Relaxed structures from a DFT study of H2O adsorbed on Ge(100)-(2×1), with one H on each dimer atom

They can include metastable forms and reference structures, such as a clean host or a free molecule. Learned potentials proposed many of the starting structures, and made any amorphous part.

A slab (Ge56H26O), relaxed in r2SCAN+rVV10 with the first 32 atoms held:
83
Lattice="11.3135 0 0 0 11.3135 0 0 0 28" pbc="T T F"
H 3.677 0.849 5.007
H 9.331 0.846 5
H 4.808 1.98 5.007
H 10.467 1.982 5
H 0.846 3.674 5
H 6.505 3.677 5.007
H 1.982 4.811 5
H 7.637 4.808 5.007
H 3.674 6.503 5
H 9.334 6.505 5.007
H 4.811 7.639 5
H 10.465 7.637 5.007
H 0.849 9.334 5.007
H 6.503 9.331 5
H 1.98 10.465 5.007
H 7.639 10.467 5
Ge 2.828 0 5.937
Ge 8.485 0 5.937
Ge 0 2.828 5.937
Ge 5.657 2.828 5.937
Ge 2.828 5.657 5.937
Ge 8.485 5.657 5.937
Ge 0 8.485 5.937
Ge 5.657 8.485 5.937
Ge 1.414 1.414 7.352
Ge 7.071 1.414 7.352
Ge 4.243 4.243 7.352
Ge 9.899 4.243 7.352
Ge 1.414 7.071 7.352
Ge 7.071 7.071 7.352
Ge 4.243 9.899 7.352
Ge 9.899 9.899 7.352
Ge 11.291 0.022 8.758
Ge 8.508 2.806 8.758
Ge 2.806 2.851 8.758
Ge 0.023 5.635 8.758
Ge 5.635 5.679 8.758
Ge 2.85 8.463 8.758
Ge 8.463 8.507 8.757
Ge 5.678 11.291 8.757
Ge 4.244 1.415 10.082
Ge 7.071 4.241 10.084
Ge 9.9 7.072 10.082
Ge 1.413 9.899 10.084
Ge 9.901 1.416 10.254
Ge 1.418 4.245 10.254
Ge 4.238 7.066 10.254
Ge 7.071 9.899 10.252
Ge 2.827 0.002 11.444
Ge 5.654 2.83 11.445
Ge 8.487 5.656 11.443
Ge 0.002 8.482 11.445
Ge 8.485 0 11.71
Ge 0.003 2.831 11.713
Ge 2.828 5.656 11.723
Ge 5.654 8.482 11.709
Ge 1.5 1.337 13.003
Ge 6.987 1.494 12.996
Ge 4.319 4.155 13.008
Ge 9.822 4.329 13.002
Ge 7.156 6.993 12.998
Ge 1.327 7.147 13.007
Ge 9.979 9.815 12.996
Ge 4.165 9.985 12.998
Ge 6.201 5.115 14.243
Ge 2.287 9.029 14.242
Ge 5.127 0.532 14.26
Ge 3.361 2.295 14.271
Ge 7.964 3.35 14.255
Ge 10.781 6.189 14.271
Ge 9.017 7.954 14.26
Ge 0.522 10.791 14.255
H 5.51 0.145 15.699
H 2.992 2.66 15.716
H 8.331 2.981 15.703
H 5.837 5.489 15.7
O 2.795 5.623 15.674
H 11.147 5.818 15.716
H 8.63 8.338 15.699
H 2.662 8.662 15.698
H 0.153 11.158 15.703
H 3.715 5.475 15.921
H 2.634 6.545 15.903

A slab (Ge56H26O), relaxed in r2SCAN+rVV10 with the first 32 atoms held:
83
Lattice="11.3135 0 0 0 11.3135 0 0 0 28" pbc="T T F"
H 3.677 0.849 5.007
H 9.331 0.846 5
H 4.808 1.98 5.007
H 10.467 1.982 5
H 0.846 3.674 5
H 6.505 3.677 5.007
H 1.982 4.811 5
H 7.637 4.808 5.007
H 3.674 6.503 5
H 9.334 6.505 5.007
H 4.811 7.639 5
H 10.465 7.637 5.007
H 0.849 9.334 5.007
H 6.503 9.331 5
H 1.98 10.465 5.007
H 7.639 10.467 5
Ge 2.828 0 5.937
Ge 8.485 0 5.937
Ge 0 2.828 5.937
Ge 5.657 2.828 5.937
Ge 2.828 5.657 5.937
Ge 8.485 5.657 5.937
Ge 0 8.485 5.937
Ge 5.657 8.485 5.937
Ge 1.414 1.414 7.352
Ge 7.071 1.414 7.352
Ge 4.243 4.243 7.352
Ge 9.899 4.243 7.352
Ge 1.414 7.071 7.352
Ge 7.071 7.071 7.352
Ge 4.243 9.899 7.352
Ge 9.899 9.899 7.352
Ge 11.291 0.023 8.758
Ge 8.507 2.808 8.759
Ge 2.804 2.851 8.757
Ge 0.02 5.635 8.758
Ge 5.636 5.679 8.759
Ge 2.852 8.463 8.758
Ge 8.463 8.505 8.758
Ge 5.679 11.289 8.757
Ge 4.24 1.412 10.078
Ge 7.074 4.246 10.088
Ge 9.899 7.07 10.086
Ge 1.413 9.899 10.081
Ge 9.899 1.417 10.254
Ge 1.411 4.243 10.253
Ge 4.245 7.071 10.255
Ge 7.071 9.896 10.253
Ge 2.828 -0.001 11.442
Ge 5.654 2.826 11.437
Ge 0 8.486 11.443
Ge 8.487 5.659 11.456
Ge 11.311 2.832 11.718
Ge 2.824 5.66 11.708
Ge 5.66 8.483 11.718
Ge 8.489 11.309 11.708
Ge 1.495 1.329 13
Ge 6.984 1.488 12.99
Ge 4.316 4.156 12.99
Ge 9.824 4.334 13.019
Ge 7.163 6.996 13.019
Ge 1.325 7.15 13
Ge 9.978 9.81 13
Ge 4.157 9.98 13.001
Ge 7.946 3.351 14.245
Ge 6.179 5.118 14.245
Ge 5.123 0.53 14.257
Ge 3.359 2.295 14.257
Ge 10.788 6.197 14.286
Ge 9.025 7.96 14.286
Ge 2.294 9.014 14.255
Ge 0.528 10.779 14.255
H 5.506 0.158 15.7
H 2.986 2.678 15.7
H 8.302 2.946 15.693
H 5.774 5.474 15.692
H 11.211 5.819 15.711
H 8.647 8.383 15.711
H 2.672 8.639 15.699
H 0.153 11.157 15.699
O 8.555 5.726 16.784
H 8.676 4.776 16.883
H 7.606 5.851 16.886
